Relaxed surfaces of LiBeSb (P63mc)

Miller indices refer to the conventional cell with roughly a = 4.2 Å, c = 6.7 Å. A slab's termination, or an adsorbate's site, needn't be the most stable one. Unless it was free, the lattice is the bulk crystal's, which may come from another functional.

A (0001) slab (4 Be, 4 Li and 4 Sb atoms), relaxed in r2SCAN with the first 4 atoms held:
12
Lattice="4.1624 0 0 -2.0812 3.6048 0 0 0 26.8117" pbc="T T F"
Sb 2.081 1.202 11.312
Li 0 0 12.904
Be 2.081 1.202 13.908
Sb 0 2.403 14.696
Be 2.081 1.202 7.658
Sb 0 2.403 7.822
Li 0 0 9.458
Be 0 2.403 10.54
Li 0 0 16.256
Be 0 2.403 17.314
Sb 2.081 1.202 18.117
Li 0 0 19.353

A (10-10) slab (8 Be, 8 Li and 8 Sb atoms), relaxed in r2SCAN:
24
Lattice="4.1624 0 0 0 6.7677 0 0 0 28.699" pbc="T T F"
Li 0 1.432 7.461
Sb 2.081 0.072 8.364
Be 2.081 2.457 8.785
Be 0 6.049 9.448
Sb 0 3.5 9.451
Li 2.081 5.017 10.71
Li 2.081 1.379 10.956
Be 0 2.596 11.925
Sb 0 6.753 11.975
Sb 2.081 3.389 13.121
Be 2.081 5.973 13.167
Li 0 1.585 14.336
Li 0 4.969 14.363
Be 2.081 2.589 15.532
Sb 2.081 0.005 15.578
Sb 0 3.369 16.724
Be 0 5.98 16.774
Li 2.081 4.763 17.743
Li 2.081 1.633 17.989
Sb 0 0.116 19.248
Be 0 2.665 19.251
Be 2.081 5.841 19.914
Sb 2.081 3.456 20.335
Li 0 4.816 21.238

A (11-20) slab (10 Be, 10 Li and 10 Sb atoms), relaxed in r2SCAN:
30
Lattice="6.7677 0 0 0 7.2095 0 0 0 22.6048" pbc="T T F"
Sb 3.462 2.381 7.048
Sb 0.078 4.829 7.048
Li 1.675 0.044 7.117
Li 5.059 7.166 7.117
Be 5.844 2.661 7.403
Be 2.461 4.549 7.403
Sb 0.03 1.176 9.172
Be 2.644 1.247 9.171
Sb 3.414 6.033 9.172
Be 6.027 5.963 9.171
Li 1.323 3.555 9.328
Li 4.707 3.655 9.328
Li 1.634 0.028 11.302
Sb 3.371 2.371 11.302
Be 5.973 2.421 11.302
Be 2.59 4.789 11.302
Sb 6.755 4.839 11.302
Li 5.018 7.181 11.302
Li 1.323 3.555 13.277
Li 4.707 3.655 13.277
Sb 0.03 1.176 13.433
Be 2.644 1.247 13.434
Sb 3.414 6.033 13.433
Be 6.027 5.963 13.434
Be 5.844 2.661 15.202
Be 2.461 4.549 15.202
Li 1.675 0.044 15.488
Li 5.059 7.166 15.488
Sb 3.462 2.381 15.557
Sb 0.078 4.829 15.557

A (10-12) slab (20 Be, 20 Li and 20 Sb atoms), relaxed in r2SCAN with the first 24 atoms held:
60
Lattice="8.3248 0 0 0 9.8883 0 0 0 26.6157" pbc="T T F"
Sb 2.081 7.811 11.004
Sb 6.244 7.811 11.004
Be 2.081 5.519 12.074
Be 6.244 5.519 12.074
Sb 0 1.114 12.649
Sb 4.162 1.114 12.649
Be 2.081 9.587 12.897
Be 6.244 9.587 12.897
Li 2.081 3.08 12.987
Li 6.244 3.08 12.987
Li 0 8.024 12.987
Li 4.162 8.024 12.987
Sb 0 5.182 13.472
Sb 4.162 5.182 13.472
Be 0 2.89 14.541
Be 4.162 2.89 14.541
Sb 2.081 8.374 15.116
Sb 6.244 8.374 15.116
Be 0 6.959 15.364
Be 4.162 6.959 15.364
Li 0 0.451 15.454
Li 4.162 0.451 15.454
Li 2.081 5.396 15.454
Li 6.244 5.396 15.454
Sb 4.172 6.42 7.609
Sb 8.315 6.419 7.618
Li 6.247 8.509 7.689
Li 2.083 8.557 7.907
Li 4.251 3.596 8.118
Li 8.236 3.593 8.129
Be 2.087 1.511 8.423
Be 2.083 5.498 8.387
Sb 4.223 0.62 8.457
Sb 8.273 0.623 8.464
Be 6.242 5.501 8.482
Be 0.005 8.171 9.585
Be 4.159 8.169 9.582
Sb 2.08 3.664 10.103
Sb 6.241 3.718 10.213
Li 6.248 0.693 10.412
Be 4.172 2.261 10.401
Be 8.313 2.267 10.412
Li 4.166 5.736 10.456
Li 8.32 5.737 10.464
Li 2.074 0.566 10.606
Sb 2.068 2.574 15.936
Sb 6.254 2.566 15.934
Be 2.088 0.246 17.182
Be 6.232 0.246 17.192
Be 8.292 8.235 17.17
Be 2.091 4.498 17.541
Be 6.222 4.49 17.537
Sb 4.16 5.747 17.734
Sb 8.315 5.766 17.658
Li 8.321 2.567 17.771
Li 4.158 2.776 17.89
Sb 4.158 0.222 18.53
Sb 0.001 0.059 18.705
Li 2.508 7.966 18.768
Li 5.795 7.964 18.783
